Relaxed crystal structures

Cd3MnTe4 (I-42m), relaxed in r2SCAN+rVV10:
{"group": "I-42m", "cell": {"a": 6.462, "c": 12.908}, "sites": [["Mn", "2a", 0, 0, 0], ["Cd", "2b", 0, 0, 0.5], ["Cd", "4d", 0, 0.5, 0.25], ["Te", "8i", 0.2432, 0.2432, 0.1219]]}

CdMnI4 (I-4), relaxed in r2SCAN+rVV10:
{"group": "I-4", "cell": {"a": 6.254, "c": 12.12}, "sites": [["Mn", "2a", 0, 0, 0], ["Cd", "2c", 0, 0.5, 0.25], ["I", "8g", 0.2694, 0.2413, 0.1219]]}

BaCd2MnTe4 (P3121), relaxed in r2SCAN+rVV10:
{"group": "P3_121", "cell": {"a": 7.377, "c": 17.967}, "sites": [["Ba", "3a", 0.4984, 0, "1/3"], ["Mn", "3b", 0.2602, 0, "5/6"], ["Cd", "6c", 0.3315, 0.8877, 0.0897], ["Te", "6c", 0.3271, 0.196, 0.1755], ["Te", "6c", -0.0155, 0.4998, 0.0566]]}

Cd5Mn3I16 (C2), relaxed in r2SCAN+rVV10:
{"group": "C2", "cell": {"a": 7.245, "b": 12.81, "c": 20.497, "beta": 93.05}, "sites": [["Mn", "2a", 0, 0, 0], ["Cd", "2a", 0, 0.5011, 0], ["I", "4c", 0.2514, 0.0983, 0.0812], ["I", "4c", 0.7719, 0.9025, 0.0811], ["Mn", "4c", 0.6389, 0.0859, 0.3323], ["Cd", "4c", 0.6386, 0.4191, 0.3323], ["Cd", "4c", 0.637, 0.7527, 0.332], ["I", "4c", 0.9498, 0.0865, 0.2495], ["I", "4c", 0.4651, 0.2483, 0.25], ["I", "4c", 0.4627, 0.923, 0.2494], ["I", "4c", 0.3254, 0.086, 0.4143], ["I", "4c", 0.8131, 0.2483, 0.4153], ["I", "4c", 0.8131, 0.9234, 0.4147]]}

Cd2MnI6 (P-31m), relaxed in r2SCAN+rVV10:
{"group": "P-31m", "cell": {"a": 7.285, "c": 6.877}, "sites": [["Mn", "1a", 0, 0, 0], ["Cd", "2c", "1/3", "2/3", 0], ["I", "6k", 0.325, 0, 0.247]]}

Cd8Mn5I26 (P-1), relaxed in r2SCAN+rVV10:
{"group": "P-1", "cell": {"a": 7.362, "b": 11.203, "c": 18.667, "alpha": 78.34, "beta": 78.78, "gamma": 103.22}, "sites": [["Mn", "1a", 0, 0, 0], ["Mn", "2i", 0.4775, 0.6422, 0.7823], ["Mn", "2i", 0.645, 0.2692, 0.5796], ["Cd", "2i", 0.4992, 0.885, 0.9244], ["Cd", "2i", -0.0066, 0.7658, 0.8495], ["Cd", "2i", 0.0157, 0.5256, 0.7002], ["Cd", "2i", 0.8504, 0.8277, 0.5], ["I", "2i", 0.7458, 0.0582, 0.5366], ["I", "2i", 0.2581, 0.1667, 0.6325], ["I", "2i", 0.7634, 0.2752, 0.7039], ["I", "2i", 0.2524, 0.4072, 0.7786], ["I", "2i", 0.7403, 0.5206, 0.8465], ["I", "2i", 0.247, 0.635, 0.9259], ["I", "2i", 0.7525, 0.7567, 0.0004], ["I", "2i", 0.2422, 0.8707, 0.0744], ["I", "2i", 0.7591, 0.9845, 0.1476], ["I", "2i", 0.2646, 0.1115, 0.2278], ["I", "2i", 0.7477, 0.2205, 0.3004], ["I", "2i", 0.2777, 0.3603, 0.3692], ["I", "2i", 0.7547, 0.4576, 0.4559]]}

Cd3MnTe4 (Pmn21), relaxed in r2SCAN+rVV10:
{"group": "Pmn2_1", "cell": {"a": 9.123, "b": 7.896, "c": 7.492}, "sites": [["Mn", "2a", 0, 0.8323, 0], ["Cd", "2a", 0, 0.165, 0.5006], ["Cd", "4b", 0.2497, 0.3325, 1.0011], ["Te", "2a", 0, 0.8317, 0.3634], ["Te", "2a", 0, 0.1568, 0.8778], ["Te", "4b", 0.2561, 0.3296, 0.3782]]}

Cd3MnTe4 (Pnma), relaxed in r2SCAN+rVV10:
{"group": "Pnma", "cell": {"a": 15.909, "b": 9.138, "c": 7.447}, "sites": [["Mn", "4c", 0.1577, 0.25, 0.35], ["Cd", "4c", 0.1573, 0.75, 0.3507], ["Cd", "8d", 0.1005, 0.0007, 0.8641], ["Te", "4c", 0.176, 0.25, 0.7141], ["Te", "4c", 0.1807, 0.75, 0.7282], ["Te", "8d", 0.0747, 0.0066, 0.2401]]}

MgCd2MnTe4 (Pnma), relaxed in r2SCAN+rVV10:
{"group": "Pnma", "cell": {"a": 15.847, "b": 9.131, "c": 7.432}, "sites": [["Mn", "4c", 0.1583, 0.25, 0.3458], ["Mg", "4c", 0.1589, 0.75, 0.3455], ["Cd", "8d", 0.0995, 0, 0.8585], ["Te", "4c", 0.1766, 0.25, 0.7113], ["Te", "4c", 0.1799, 0.75, 0.7187], ["Te", "8d", 0.077, 0.0036, 0.2371]]}

Mg2CdMnTe4 (Pnma), relaxed in r2SCAN+rVV10:
{"group": "Pnma", "cell": {"a": 15.814, "b": 9.15, "c": 7.411}, "sites": [["Mn", "4c", 0.1626, 0.25, 0.3457], ["Cd", "4c", 0.1633, 0.75, 0.3473], ["Mg", "8d", 0.0926, 0.0005, 0.851], ["Te", "4c", 0.1686, 0.25, 0.7138], ["Te", "4c", 0.1737, 0.75, 0.729], ["Te", "8d", 0.081, 0.0061, 0.229]]}

Mg3MnTe4 (Pnma), relaxed in r2SCAN+rVV10:
{"group": "Pnma", "cell": {"a": 15.783, "b": 9.127, "c": 7.379}, "sites": [["Mn", "4c", 0.1628, 0.25, 0.3436], ["Mg", "4c", 0.1634, 0.75, 0.3433], ["Mg", "8d", 0.0924, -0.0001, 0.8484], ["Te", "4c", 0.1704, 0.25, 0.714], ["Te", "4c", 0.1735, 0.75, 0.7212], ["Te", "8d", 0.0817, 0.0033, 0.2286]]}

Mg3Cd3Mn2Te8 (P21/m), relaxed in r2SCAN+rVV10:
{"group": "P2_1/m", "cell": {"a": 15.831, "b": 9.14, "c": 7.425, "beta": 89.75}, "sites": [["Mn", "2e", 0.1583, 0.25, 0.347], ["Mn", "2e", 0.3373, 0.75, 0.8444], ["Mg", "2e", 0.1595, 0.75, 0.3472], ["Mg", "4f", 0.0937, -0.0006, 0.852], ["Cd", "2e", 0.3378, 0.25, 0.8448], ["Cd", "4f", 0.4013, 0.9987, 0.3579], ["Te", "2e", 0.1694, 0.25, 0.7141], ["Te", "2e", 0.1744, 0.75, 0.7218], ["Te", "4f", 0.0795, 0.0031, 0.2297], ["Te", "2e", 0.324, 0.75, 0.211], ["Te", "2e", 0.3209, 0.25, 0.2251], ["Te", "4f", 0.4218, 0.9933, 0.7365]]}

Mg3Cd3Mn2Te8 (Pmn21), relaxed in r2SCAN+rVV10:
{"group": "Pmn2_1", "cell": {"a": 9.141, "b": 15.83, "c": 7.422}, "sites": [["Mn", "2a", 0, 0.9114, 0.346], ["Mn", "2a", 0, 0.4103, 0.1522], ["Mg", "2a", 0, 0.0879, 0.846], ["Mg", "4b", 0.2498, 0.8463, 0.8521], ["Cd", "2a", 0, 0.5902, 0.6509], ["Cd", "4b", 0.2508, 0.6554, 0.1414], ["Te", "2a", 0, 0.9223, 0.7144], ["Te", "2a", 0, 0.0745, 0.2218], ["Te", "4b", 0.2465, 0.832, 0.2289], ["Te", "2a", 0, 0.4231, 0.7863], ["Te", "2a", 0, 0.5729, 0.2715], ["Te", "4b", 0.2566, 0.6736, 0.7604]]}

Cd3MnTe4 (Pmn21), relaxed in HSE06:
{"group": "Pmn2_1", "cell": {"a": 9.166, "b": 7.968, "c": 7.567}, "sites": [["Mn", "2a", 0, 0.8303, 0], ["Cd", "2a", 0, 0.1664, 0.5012], ["Cd", "4b", 0.2496, 0.3312, 0.0013], ["Te", "2a", 0, 0.8345, 0.3656], ["Te", "2a", 0, 0.1565, 0.8768], ["Te", "4b", 0.2542, 0.3329, 0.377]]}

MgCd2MnTe4 (Pmn21), relaxed in r2SCAN+rVV10:
{"group": "Pmn2_1", "cell": {"a": 9.115, "b": 7.867, "c": 7.464}, "sites": [["Mn", "2a", 0, 0.8326, 0], ["Mg", "2a", 0, 0.1651, 0.4995], ["Cd", "4b", 0.2496, 0.3324, 0.0015], ["Te", "2a", 0, 0.8351, 0.3652], ["Te", "2a", 0, 0.1576, 0.8731], ["Te", "4b", 0.2535, 0.3276, 0.3804]]}

CaCd2MnTe4 (Pmn21), relaxed in r2SCAN+rVV10:
{"group": "Pmn2_1", "cell": {"a": 9.386, "b": 8.071, "c": 7.568}, "sites": [["Mn", "2a", 0, 0.8265, 0], ["Ca", "2a", 0, 0.1593, 0.4946], ["Cd", "4b", 0.2471, 0.3367, -0.0008], ["Te", "2a", 0, 0.8047, 0.3587], ["Te", "2a", 0, 0.1532, 0.9002], ["Te", "4b", 0.2685, 0.3352, 0.3722]]}
